Relaxed structures: Pnma NiSi(001) on R-3c Ga2O3(01-12)

3 cells of NiSi(001) on 2 of Ga2O3(01-12), with [100] along [01-1-1]; the film is strained by +4.1% and −0.1% in the plane and −1.8% along its normal. The learned potential PET-MAD placed the film on the substrate, for up to three pairs of terminations. DFT then relaxed up to 6 Å on each side of the interface, with the rest of the substrate held and the rest of the film rigid, and the same atoms of each slab alone.

The strained slab of Pnma NiSi(001) alone (30 Ni and 30 Si atoms), relaxed in r2SCAN+rVV10:
60
Lattice="0 5.3197 0 -9.971 0 0 0 0 25.6" pbc="T T F"
Si -7.269 2.268 6.568
Si -4.039 1.693 6.93
Si -0.6 1.851 7.154
Ni -5.44 3.415 7.181
Ni -9.044 3.465 7.186
Ni -2.451 3.383 7.29
Ni -8.645 0.886 7.738
Ni -5.933 0.887 7.765
Ni -2.322 0.833 7.938
Si -0.68 4.577 8.249
Si -7.262 4.414 8.28
Si -4.026 4.665 8.302
Si -8.907 2.603 9.29
Si -5.675 2.6 9.304
Si -2.316 2.588 9.398
Ni -4.045 0.991 9.841
Ni -0.564 0.973 9.796
Ni -7.311 0.922 9.877
Ni -7.3 3.64 10.538
Ni -0.624 3.642 10.515
Ni -3.999 3.652 10.535
Si -2.301 0.012 11.065
Si -8.955 5.311 11.125
Si -5.652 5.313 11.124
Si -7.3 1.905 12.015
Si -3.976 1.905 12.015
Si -0.653 1.905 12.015
Ni -8.962 3.583 12.575
Ni -5.638 3.583 12.575
Ni -2.315 3.583 12.575
Ni -8.962 0.923 13.278
Ni -5.638 0.923 13.278
Ni -2.314 0.923 13.278
Si -7.3 4.565 13.838
Si -3.976 4.565 13.838
Si -0.653 4.565 13.838
Si -8.961 2.662 14.735
Si -5.638 2.662 14.735
Si -2.314 2.662 14.735
Ni -7.3 0.99 15.309
Ni -3.977 0.99 15.309
Ni -0.653 0.99 15.309
Ni -7.3 3.619 15.99
Ni -3.977 3.619 15.99
Ni -0.653 3.619 15.99
Si -8.962 5.275 16.501
Si -5.638 5.275 16.501
Si -2.315 5.275 16.501
Si -7.3 1.887 17.52
Si -3.976 1.887 17.52
Si -0.652 1.887 17.52
Ni -8.961 3.518 17.972
Ni -5.637 3.518 17.972
Ni -2.314 3.518 17.972
Ni -8.962 0.797 18.642
Ni -5.638 0.797 18.642
Ni -2.314 0.797 18.642
Si -7.298 4.606 18.994
Si -3.975 4.606 18.994
Si -0.651 4.606 18.994
